Relaxed structures from a DFT study of an adlayer of (CH3)3CN on Si-terminated tetragonal MoSi2(112)

They can include metastable forms and reference structures, such as a clean host or a free molecule. Learned potentials proposed many of the starting structures, and made any amorphous part.

A slab (C32H72Mo32N8Si80), relaxed in rev-vdW-DF2 with the first 64 atoms held:
224
Lattice="12.8556 0 0 -0.0108 12.8556 0 0 0 27.5" pbc="T T F"
Si 0.033 0.033 6
Si 6.461 0.033 6
Si 3.244 3.247 6
Si 9.672 3.247 6
Si 0.028 6.461 6
Si 6.456 6.461 6
Si 3.239 9.675 6
Si 9.667 9.675 6
Si 4.03 0.817 6.673
Si 10.458 0.817 6.673
Si 0.814 4.031 6.673
Si 7.242 4.031 6.673
Si 4.025 7.245 6.673
Si 10.453 7.245 6.673
Si 0.808 10.459 6.673
Si 7.236 10.459 6.673
Mo 1.63 1.631 7.321
Mo 8.058 1.631 7.321
Mo 4.841 4.845 7.321
Mo 11.269 4.845 7.321
Mo 1.624 8.059 7.321
Mo 8.052 8.059 7.321
Mo 4.836 11.273 7.321
Mo 11.263 11.273 7.321
Si 5.657 2.445 7.968
Si 12.085 2.445 7.968
Si 2.44 5.659 7.968
Si 8.868 5.659 7.968
Si 5.652 8.873 7.968
Si 12.079 8.873 7.968
Si 2.435 12.087 7.968
Si 8.863 12.087 7.968
Si 0.015 0.015 8.641
Si 6.443 0.015 8.641
Si 3.226 3.229 8.641
Si 9.654 3.229 8.641
Si 0.01 6.443 8.641
Si 6.438 6.443 8.641
Si 3.221 9.657 8.641
Si 9.649 9.657 8.641
Mo 4.042 0.829 9.289
Mo 10.47 0.829 9.289
Mo 0.826 4.043 9.289
Mo 7.253 4.043 9.289
Mo 4.037 7.257 9.289
Mo 10.465 7.257 9.289
Mo 0.82 10.471 9.289
Mo 7.248 10.471 9.289
Si 1.642 1.643 9.937
Si 8.069 1.643 9.937
Si 4.853 4.857 9.937
Si 11.281 4.857 9.937
Si 1.636 8.071 9.937
Si 8.064 8.071 9.937
Si 4.847 11.285 9.937
Si 11.275 11.285 9.937
Si 5.639 2.427 10.609
Si 12.066 2.427 10.609
Si 2.422 5.641 10.609
Si 8.85 5.641 10.609
Si 5.633 8.855 10.609
Si 12.061 8.855 10.609
Si 2.417 12.069 10.609
Si 8.845 12.069 10.609
Mo 0.015 0.011 11.313
Mo 6.452 0.023 11.275
Mo 3.242 3.224 11.31
Mo 9.659 3.227 11.284
Mo 0.023 6.473 11.28
Mo 6.423 6.471 11.257
Mo 3.234 9.654 11.289
Mo 9.679 9.672 11.322
Si 4.024 0.834 11.85
Si 7.26 4.028 11.838
Si 7.293 10.45 11.838
Si 10.444 0.807 11.905
Si 0.793 4.034 11.901
Si 4.03 7.226 11.927
Si 10.434 7.234 11.917
Si 0.774 10.475 11.863
Si 4.787 11.277 12.546
Si 4.788 4.829 12.621
Si 1.629 7.987 12.62
Si 1.624 1.594 12.664
Si 8.062 1.616 12.683
Si 11.232 4.848 12.723
Si 8.034 7.988 12.725
Si 11.223 11.289 12.753
Mo 12.067 2.442 13.144
Mo 8.781 5.625 13.089
Mo 2.448 12.06 13.143
Mo 5.659 2.403 13.176
Mo 2.395 5.577 13.157
Mo 5.586 8.864 13.242
Mo 8.832 12.094 13.237
Mo 12.029 8.847 13.305
Si 6.35 6.445 13.814
Si 12.62 6.456 13.837
Si 3.232 9.685 13.841
Si 6.482 0.072 13.85
Si 12.67 0.084 13.921
Si 9.717 3.003 13.868
Si 3.125 3.21 13.946
Si 9.584 9.323 13.901
Si 6.964 10.63 14.188
Si 4.178 0.614 14.32
Si 7.006 4.19 14.266
Si 0.986 10.21 14.27
Si 0.853 3.732 14.46
H 3.226 6.853 14.7
N 8.744 4.217 14.801
N 0.936 5.54 14.856
N 8.621 10.514 14.893
N 1.006 11.908 14.869
Si 10.391 0.873 15.046
N 4.231 2.289 15.086
H 3.699 5.194 15.309
H 11.008 5.428 15.439
C 3.2 6.129 15.563
H 8.838 6.808 15.615
Si 11.47 8.277 15.581
Si 5.069 8.759 15.55
H 1.451 8.098 15.71
H 1.745 1.353 15.976
H 6.797 1.864 16.043
C 1.766 5.994 16.047
H 11.079 3.784 16.13
H 5.558 4.489 16.156
C 9.12 4.723 16.169
C 10.634 4.783 16.246
H 3.527 12.091 16.201
H 3.836 6.642 16.3
H 7.325 8.735 16.276
C 1.313 12.117 16.329
H 7.421 6.071 16.417
C 8.523 6.097 16.396
C 8.54 10.547 16.405
H 7.775 12.57 16.428
H 0.055 1.011 16.458
C 4.736 2.47 16.536
C 1.388 7.372 16.535
H 6.48 11.323 16.549
H 5.726 0.553 16.593
C 1.108 0.736 16.627
H 2.797 10.525 16.572
N 10.611 1.115 16.654
C 5.981 1.614 16.734
H 10.651 10.241 16.695
C 2.697 11.609 16.738
H 1.95 3.977 16.827
H 9.01 8.494 16.796
H 0.484 10.187 16.822
C 7.513 11.587 16.842
H 10.123 11.954 16.779
C 5 3.924 16.919
C 8.146 9.156 16.87
H 12.166 11.532 16.869
H 8.911 2.761 16.992
H 0.392 7.39 16.975
C 9.859 10.921 17.017
H 7.437 3.76 17.077
H 4.065 4.45 17.122
N 11.184 7.948 17.114
N 4.694 8.797 17.088
C 0.339 11.246 17.096
C 8.524 3.766 17.18
C 1.592 4.963 17.156
H 10.958 5.223 17.189
H 2.119 7.694 17.281
H 0.528 4.854 17.406
H 8.877 6.473 17.362
H 3.562 0.893 17.494
C 3.741 1.966 17.588
H 2.788 2.496 17.552
H 1.352 0.961 17.672
H 6.337 1.729 17.769
H 2.825 11.781 17.819
H 5.583 3.943 17.852
H 7.828 9.179 17.917
H 7.518 11.664 17.938
H 12.229 2.735 18.025
C 10.637 1.248 18.11
H 2.146 5.253 18.065
H 9.78 10.825 18.11
H 8.416 1.43 18.151
H 8.758 4.07 18.212
H 0.514 11.328 18.175
H 10.63 3.457 18.282
C 11.258 2.605 18.529
H 5.192 6.525 18.477
H 6.664 7.524 18.468
C 4.793 8.666 18.522
H 4.183 2.145 18.581
H 12.738 6.246 18.633
C 11.274 7.891 18.576
H 12.585 0.39 18.704
H 0.388 8.847 18.692
H 11.248 12.053 18.692
C 9.237 1.06 18.767
H 2.707 9.255 18.846
H 6.422 10.104 18.811
C 11.52 0.236 18.892
C 5.653 7.438 18.886
H 2.984 7.489 18.941
H 11.866 9.967 18.855
H 4.798 10.82 18.86
H 11.059 5.728 18.951
H 9.161 7.398 18.995
H 9.041 12.85 18.959
C 11.792 6.532 19.1
C 12.236 8.969 19.108
H 9.544 9.133 19.147
C 5.395 9.941 19.146
C 3.408 8.475 19.177
C 9.929 8.12 19.302
H 11.43 2.618 19.617
H 9.204 1.579 19.739
H 11.346 0.416 19.965
H 5.733 7.325 19.979
H 11.966 6.613 20.184
H 12.307 8.898 20.205
H 5.4 9.864 20.245
H 3.5 8.537 20.272
H 10.094 7.987 20.383

A slab (C32H72Mo32N8Si80), relaxed in rev-vdW-DF2 with the first 64 atoms held:
224
Lattice="12.8556 0 0 -0.0108 12.8556 0 0 0 27.5" pbc="T T F"
Si 0.033 0.033 6
Si 6.461 0.033 6
Si 3.244 3.247 6
Si 9.672 3.247 6
Si 0.028 6.461 6
Si 6.456 6.461 6
Si 3.239 9.675 6
Si 9.667 9.675 6
Si 4.03 0.817 6.673
Si 10.458 0.817 6.673
Si 0.814 4.031 6.673
Si 7.242 4.031 6.673
Si 4.025 7.245 6.673
Si 10.453 7.245 6.673
Si 0.808 10.459 6.673
Si 7.236 10.459 6.673
Mo 1.63 1.631 7.321
Mo 8.058 1.631 7.321
Mo 4.841 4.845 7.321
Mo 11.269 4.845 7.321
Mo 1.624 8.059 7.321
Mo 8.052 8.059 7.321
Mo 4.836 11.273 7.321
Mo 11.263 11.273 7.321
Si 5.657 2.445 7.968
Si 12.085 2.445 7.968
Si 2.44 5.659 7.968
Si 8.868 5.659 7.968
Si 5.652 8.873 7.968
Si 12.079 8.873 7.968
Si 2.435 12.087 7.968
Si 8.863 12.087 7.968
Si 0.015 0.015 8.641
Si 6.443 0.015 8.641
Si 3.226 3.229 8.641
Si 9.654 3.229 8.641
Si 0.01 6.443 8.641
Si 6.438 6.443 8.641
Si 3.221 9.657 8.641
Si 9.649 9.657 8.641
Mo 4.042 0.829 9.289
Mo 10.47 0.829 9.289
Mo 0.826 4.043 9.289
Mo 7.253 4.043 9.289
Mo 4.037 7.257 9.289
Mo 10.465 7.257 9.289
Mo 0.82 10.471 9.289
Mo 7.248 10.471 9.289
Si 1.642 1.643 9.937
Si 8.069 1.643 9.937
Si 4.853 4.857 9.937
Si 11.281 4.857 9.937
Si 1.636 8.071 9.937
Si 8.064 8.071 9.937
Si 4.847 11.285 9.937
Si 11.275 11.285 9.937
Si 5.639 2.427 10.609
Si 12.066 2.427 10.609
Si 2.422 5.641 10.609
Si 8.85 5.641 10.609
Si 5.633 8.855 10.609
Si 12.061 8.855 10.609
Si 2.417 12.069 10.609
Si 8.845 12.069 10.609
Mo 3.224 9.66 11.245
Mo 0.015 0.009 11.31
Mo 6.455 0.034 11.254
Mo 3.235 3.229 11.31
Mo 9.65 3.232 11.301
Mo 0.012 6.437 11.323
Mo 6.446 6.453 11.271
Mo 9.654 9.665 11.324
Si 4.017 0.831 11.84
Si 7.267 4.032 11.826
Si 7.273 10.454 11.816
Si 10.449 0.801 11.918
Si 0.807 4.05 11.902
Si 4.022 7.231 11.899
Si 10.451 7.232 11.926
Si 0.783 10.455 11.855
Si 4.791 11.26 12.52
Si 1.619 1.59 12.639
Si 8.04 1.602 12.643
Si 1.636 8.006 12.647
Si 11.252 4.831 12.738
Si 4.781 4.87 12.669
Si 8.034 8 12.667
Si 11.245 11.261 12.746
Mo 5.644 2.395 13.141
Mo 12.062 2.418 13.149
Mo 5.595 8.868 13.102
Mo 2.438 12.047 13.135
Mo 2.442 5.65 13.223
Mo 8.845 5.652 13.2
Mo 12.078 8.858 13.161
Mo 8.821 12.085 13.227
Si 6.479 0.073 13.829
Si 3.281 9.716 13.811
Si 12.705 0.059 13.917
Si 9.722 3.035 13.855
Si 3.194 3.301 13.938
Si 6.41 6.534 13.874
Si 9.723 9.453 13.884
Si 12.678 6.499 13.953
Si 6.951 4.22 14.181
Si 6.916 10.577 14.157
Si 4.172 0.575 14.265
Si 0.898 3.749 14.339
Si 0.979 10.148 14.272
N 8.613 4.08 14.844
Si 3.993 7.564 14.811
N 8.587 10.487 14.822
N 0.953 5.467 14.941
N 1.006 11.864 14.856
N 4.2 2.22 15.022
Si 10.416 0.69 15.068
Si 10.528 7.35 15.15
H 10.809 5.037 15.713
H 1.585 1.268 16.028
H 4.744 4.572 16.108
H 6.807 9.047 16.109
H 6.564 1.376 16.174
H 6.275 3.731 16.164
H 2.911 4.297 16.235
H 3.478 12.268 16.19
H 10.813 3.357 16.32
C 8.877 4.276 16.305
N 4.071 8.126 16.348
C 8.447 10.468 16.324
C 1.299 12.02 16.326
C 10.368 4.354 16.45
C 1.259 5.599 16.425
H 3.403 6.003 16.38
H 8.57 6.43 16.434
H 1.633 7.717 16.405
H 6.565 11.581 16.357
H 12.786 0.823 16.548
C 4.65 2.403 16.466
H 8.393 8.311 16.454
H 2.957 10.596 16.456
H 8.033 12.594 16.509
C 5.282 3.773 16.618
H 7.084 5.473 16.597
H 12.754 7.272 16.633
H 10.425 9.713 16.636
H 10.275 11.516 16.613
C 1 0.606 16.685
N 10.602 0.785 16.693
H 8.789 2.149 16.7
C 2.695 5.248 16.718
C 7.744 9.164 16.675
H 0.711 9.974 16.711
C 2.728 11.646 16.697
H 5.244 0.33 16.767
C 5.683 1.335 16.826
H 0.765 3.521 16.803
C 8.153 5.502 16.83
N 10.649 7.528 16.777
H 12.227 11.14 16.8
C 7.58 11.633 16.785
C 0.934 7.002 16.867
C 9.814 10.575 16.927
H 12.272 4.622 17.049
C 0.427 10.991 17.039
C 8.424 3.085 17.133
H 2.594 2.716 17.247
C 0.482 4.523 17.178
H 5.36 10.137 17.195
H 7.353 3.038 17.286
H 10.6 4.727 17.442
H 6.35 7.267 17.382
C 3.525 2.211 17.498
H 3.317 1.147 17.634
H 1.266 0.828 17.726
H 5.42 4.04 17.676
C 4.426 8.22 17.744
H 7.494 9.149 17.737
H 2.83 5.113 17.802
H 2.842 11.779 17.784
H 6.008 1.479 17.869
H 8.245 5.519 17.926
H 7.461 11.585 17.876
H 5.094 6.169 17.989
H 1.064 7.062 17.95
H 9.729 10.596 18.019
H 12.223 2.374 18.149
H 8.859 3.191 18.134
C 5.511 7.18 18.077
C 4.934 9.656 18.078
H 0.574 11.023 18.126
C 10.642 0.871 18.163
C 10.72 7.625 18.249
H 11.574 9.651 18.241
H 8.41 1.061 18.305
H 0.727 4.547 18.251
H 4.105 10.276 18.437
H 3.873 2.605 18.465
H 10.636 3.071 18.511
H 12.048 5.885 18.535
H 2.433 8.665 18.547
H 8.548 7.36 18.613
H 12.769 8.399 18.575
H 11.273 11.649 18.605
C 11.269 2.199 18.66
C 11.73 8.697 18.736
H 12.584 12.851 18.712
H 2.924 6.957 18.766
C 3.277 7.993 18.756
C 9.259 0.655 18.854
H 9.113 9.028 18.856
H 5.691 9.63 18.877
C 11.52 12.673 18.878
H 10.348 5.581 19.011
C 11.156 6.325 18.974
C 9.382 7.975 18.961
H 9.066 12.439 19.006
H 5.887 7.309 19.107
H 11.47 2.122 19.741
H 3.654 8.228 19.765
H 11.595 8.853 19.819
H 9.281 1.125 19.851
H 11.392 6.582 20.018
H 9.515 7.784 20.037
H 11.338 12.776 19.958

A slab (Mo32Si80), relaxed in rev-vdW-DF2 with the first 64 atoms held:
112
Lattice="12.8556 0 0 -0.0108 12.8556 0 0 0 27.5" pbc="T T F"
Si 0.033 0.033 6
Si 6.461 0.033 6
Si 3.244 3.247 6
Si 9.672 3.247 6
Si 0.028 6.461 6
Si 6.456 6.461 6
Si 3.239 9.675 6
Si 9.667 9.675 6
Si 4.03 0.817 6.673
Si 10.458 0.817 6.673
Si 0.814 4.031 6.673
Si 7.242 4.031 6.673
Si 4.025 7.245 6.673
Si 10.453 7.245 6.673
Si 0.808 10.459 6.673
Si 7.236 10.459 6.673
Mo 1.63 1.631 7.321
Mo 8.058 1.631 7.321
Mo 4.841 4.845 7.321
Mo 11.269 4.845 7.321
Mo 1.624 8.059 7.321
Mo 8.052 8.059 7.321
Mo 4.836 11.273 7.321
Mo 11.263 11.273 7.321
Si 5.657 2.445 7.968
Si 12.085 2.445 7.968
Si 2.44 5.659 7.968
Si 8.868 5.659 7.968
Si 5.652 8.873 7.968
Si 12.079 8.873 7.968
Si 2.435 12.087 7.968
Si 8.863 12.087 7.968
Si 0.015 0.015 8.641
Si 6.443 0.015 8.641
Si 3.226 3.229 8.641
Si 9.654 3.229 8.641
Si 0.01 6.443 8.641
Si 6.438 6.443 8.641
Si 3.221 9.657 8.641
Si 9.649 9.657 8.641
Mo 4.042 0.829 9.289
Mo 10.47 0.829 9.289
Mo 0.826 4.043 9.289
Mo 7.253 4.043 9.289
Mo 4.037 7.257 9.289
Mo 10.465 7.257 9.289
Mo 0.82 10.471 9.289
Mo 7.248 10.471 9.289
Si 1.642 1.643 9.937
Si 8.069 1.643 9.937
Si 4.853 4.857 9.937
Si 11.281 4.857 9.937
Si 1.636 8.071 9.937
Si 8.064 8.071 9.937
Si 4.847 11.285 9.937
Si 11.275 11.285 9.937
Si 5.639 2.427 10.609
Si 12.066 2.427 10.609
Si 2.422 5.641 10.609
Si 8.85 5.641 10.609
Si 5.633 8.855 10.609
Si 12.061 8.855 10.609
Si 2.417 12.069 10.609
Si 8.845 12.069 10.609
Mo 0.024 0.022 11.256
Mo 6.451 0.024 11.257
Mo 3.234 3.238 11.256
Mo 9.663 3.236 11.257
Mo 6.447 6.45 11.256
Mo 0.018 6.452 11.257
Mo 3.23 9.664 11.256
Mo 9.657 9.666 11.257
Si 4.028 0.811 11.849
Si 10.451 0.817 11.849
Si 0.811 4.026 11.849
Si 7.234 4.031 11.849
Si 4.016 7.246 11.849
Si 10.45 7.241 11.848
Si 0.801 10.459 11.849
Si 7.232 10.454 11.848
Si 1.633 1.634 12.739
Si 8.065 1.624 12.737
Si 4.849 4.838 12.735
Si 11.272 4.848 12.738
Si 1.633 8.052 12.737
Si 8.055 8.062 12.738
Si 4.838 11.276 12.742
Si 11.271 11.266 12.735
Mo 5.614 2.405 13.17
Mo 12.045 2.402 13.17
Mo 2.398 5.618 13.17
Mo 8.828 5.617 13.171
Mo 5.612 8.831 13.17
Mo 12.037 8.832 13.171
Mo 2.394 12.045 13.17
Mo 8.82 12.046 13.171
Si 6.437 0.015 13.854
Si 3.221 3.231 13.852
Si 9.686 3.204 13.853
Si 0.005 6.444 13.853
Si 6.471 6.419 13.853
Si 3.253 9.632 13.853
Si 9.645 9.657 13.854
Si 0.035 12.846 13.852
Si 10.518 0.644 14.329
Si 3.962 0.778 14.333
Si 7.302 3.856 14.329
Si 0.746 3.992 14.333
Si 4.091 7.065 14.328
Si 10.39 7.201 14.333
Si 0.87 10.287 14.329
Si 7.175 10.412 14.332
